Relaxed structures: Cr(110) on LiYF4(112) (scheelite structure)

The metal film is strained to fit the substrate, and the learned potential PET-MAD placed it. DFT then relaxed the substrate's upper half and the film's two nearest planes, with the rest of the film rigid.

The substrate's slab alone (48 F, 12 Li and 12 Y atoms), relaxed in r2SCAN+rVV10:
72
Lattice="-7.2613 6.4623 0 -7.2613 -6.4623 0 0 0 27.1662" pbc="T T F"
F -8.459 0.809 5.5
F -1.198 0.809 5.5
F -10.982 -1.295 5.834
F -3.721 -1.295 5.834
F -12.896 1.029 5.938
F -5.635 1.029 5.938
F -7.106 -1.952 6.214
F -7.106 4.51 6.214
Li -12.624 -0.77 6.499
Li -5.363 -0.77 6.499
Y -7.234 -4.217 6.705
F -9.295 -3.234 6.669
Y -9.093 -0.933 6.69
Y -1.832 -0.933 6.69
Y -7.234 2.245 6.705
Li -10.995 2.269 6.659
Li -3.734 2.269 6.659
F -9.295 3.228 6.669
F -5.236 -3.502 7.533
F -5.236 2.961 7.533
F -10.359 0.779 7.56
F -3.098 0.779 7.56
F -7.612 -6.054 7.892
F -7.612 0.409 7.892
F -12.287 -1.01 8.483
F -5.026 -1.01 8.483
F -7.491 -3.393 8.804
F -9.491 -1.293 8.842
F -2.23 -1.293 8.842
F -7.491 3.07 8.804
F -10.683 2.619 9.544
F -3.422 2.619 9.544
Li -7.261 -6.119 9.683
Li -9.077 -2.888 9.684
Y -5.446 -2.888 9.684
Y -10.892 0.343 9.683
Li -7.261 0.343 9.683
Y -3.631 0.343 9.683
Li -9.077 3.574 9.684
Y -5.446 3.574 9.684
F -12.916 1.308 9.797
F -5.655 1.308 9.797
F -6.844 -1.25 10.527
F -6.844 5.212 10.527
F -8.854 0.841 10.565
F -1.592 0.841 10.565
F -11.305 -1.534 10.887
F -4.044 -1.534 10.887
F -8.718 -2.964 11.476
F -8.718 3.498 11.476
F -5.983 -3.331 11.804
F -11.121 0.963 11.834
F -3.86 0.963 11.834
F -5.983 3.131 11.804
F -7.065 -5.783 12.701
Y -9.12 -4.792 12.662
Y -7.245 -1.621 12.676
F -7.065 0.679 12.701
Li -12.649 1.619 12.695
Li -5.387 1.619 12.694
Y -9.12 1.67 12.662
Y -7.245 4.841 12.676
Li -10.957 -1.749 12.852
Li -3.696 -1.749 12.852
F -9.252 -0.61 13.143
F -1.991 -0.61 13.143
F -10.691 2.911 13.424
F -3.429 2.911 13.424
F -12.616 -1.227 13.515
F -5.355 -1.227 13.515
F -7.867 -3.37 13.875
F -7.867 3.092 13.875

The substrate's slab alone (48 F, 12 Li and 12 Y atoms), relaxed in r2SCAN+rVV10:
72
Lattice="-7.2613 6.4623 0 -7.2613 -6.4623 0 0 0 27.1662" pbc="T T F"
F -8.459 0.809 5.5
F -1.198 0.809 5.5
F -10.982 -1.295 5.834
F -3.721 -1.295 5.834
F -12.896 1.029 5.938
F -5.635 1.029 5.938
F -7.106 -1.952 6.214
F -7.106 4.51 6.214
Li -12.624 -0.77 6.499
Li -5.363 -0.77 6.499
Y -7.234 -4.217 6.705
F -9.295 -3.234 6.669
Y -9.093 -0.933 6.69
Y -1.832 -0.933 6.69
Y -7.234 2.245 6.705
Li -10.995 2.269 6.659
Li -3.734 2.269 6.659
F -9.295 3.228 6.669
F -5.236 -3.502 7.533
F -5.236 2.961 7.533
F -10.359 0.779 7.56
F -3.098 0.779 7.56
F -7.612 -6.054 7.892
F -7.612 0.409 7.892
F -12.287 -1.01 8.483
F -5.026 -1.01 8.483
F -7.491 -3.393 8.804
F -9.491 -1.293 8.842
F -2.23 -1.293 8.842
F -7.491 3.07 8.804
F -10.683 2.619 9.544
F -3.422 2.619 9.544
Li -7.261 -6.119 9.683
Li -9.077 -2.888 9.684
Y -5.446 -2.888 9.684
Y -10.892 0.343 9.683
Li -7.261 0.343 9.683
Y -3.631 0.343 9.683
Li -9.077 3.574 9.684
Y -5.446 3.574 9.684
F -12.916 1.298 9.823
F -5.655 1.298 9.823
F -6.851 -1.254 10.524
F -6.851 5.208 10.524
F -8.849 0.845 10.564
F -1.588 0.845 10.564
F -11.314 -1.536 10.885
F -4.053 -1.536 10.885
F -8.731 -2.957 11.475
F -8.731 3.505 11.475
F -5.983 -3.327 11.805
F -11.105 0.954 11.833
F -3.844 0.954 11.833
F -5.983 3.136 11.805
F -7.048 -5.776 12.698
Y -9.108 -4.794 12.662
Y -7.251 -1.615 12.675
F -7.048 0.686 12.698
Li -12.607 1.647 12.708
Li -5.346 1.647 12.708
Y -9.108 1.669 12.662
Y -7.251 4.847 12.675
Li -10.983 -1.779 12.865
Li -3.722 -1.779 12.865
F -9.238 -0.597 13.152
F -1.977 -0.597 13.152
F -10.711 2.882 13.43
F -3.449 2.882 13.43
F -12.625 -1.256 13.534
F -5.363 -1.256 13.534
F -7.884 -3.357 13.866
F -7.884 3.106 13.866

The strained film alone (64 Cr atoms), relaxed in r2SCAN+rVV10:
64
Lattice="-7.2613 6.4623 0 -7.2613 -6.4623 0 0 0 27.1662" pbc="T T F"
Cr -7.254 -4.965 15.798
Cr -9.07 -3.349 15.798
Cr -6.347 -2.542 15.798
Cr -10.885 -1.734 15.798
Cr -3.624 -1.734 15.798
Cr -8.162 -0.926 15.798
Cr -12.7 -0.118 15.798
Cr -5.439 -0.118 15.798
Cr -9.977 0.69 15.798
Cr -2.716 0.69 15.798
Cr -7.254 1.497 15.798
Cr -11.793 2.305 15.798
Cr -4.531 2.305 15.798
Cr -9.069 3.113 15.798
Cr -6.347 3.921 15.798
Cr -8.162 5.536 15.798
Cr -5.893 -4.561 17.9
Cr -7.708 -2.945 17.9
Cr -4.985 -2.138 17.9
Cr -9.524 -1.33 17.9
Cr -2.262 -1.33 17.9
Cr -6.801 -0.522 17.9
Cr -11.339 0.286 17.9
Cr -4.078 0.286 17.9
Cr -8.616 1.094 17.9
Cr -1.355 1.094 17.9
Cr -5.893 1.901 17.9
Cr -10.431 2.709 17.9
Cr -3.17 2.709 17.9
Cr -7.708 3.517 17.9
Cr -4.985 4.325 17.9
Cr -6.8 5.94 17.9
Cr -7.254 -4.965 20.002
Cr -9.07 -3.349 20.002
Cr -6.347 -2.542 20.002
Cr -10.885 -1.734 20.002
Cr -3.624 -1.734 20.002
Cr -8.162 -0.926 20.002
Cr -12.7 -0.118 20.002
Cr -5.439 -0.118 20.002
Cr -9.977 0.69 20.002
Cr -2.716 0.69 20.002
Cr -7.254 1.497 20.002
Cr -11.793 2.305 20.002
Cr -4.531 2.305 20.002
Cr -9.07 3.113 20.002
Cr -6.347 3.921 20.002
Cr -8.162 5.536 20.002
Cr -5.893 -4.561 22.085
Cr -7.708 -2.946 22.085
Cr -4.985 -2.138 22.085
Cr -9.524 -1.33 22.085
Cr -2.262 -1.33 22.085
Cr -6.801 -0.522 22.085
Cr -11.339 0.286 22.085
Cr -4.078 0.286 22.085
Cr -8.616 1.094 22.085
Cr -1.355 1.094 22.085
Cr -5.893 1.901 22.085
Cr -10.431 2.709 22.085
Cr -3.17 2.709 22.085
Cr -7.708 3.517 22.085
Cr -4.985 4.325 22.085
Cr -6.801 5.94 22.085
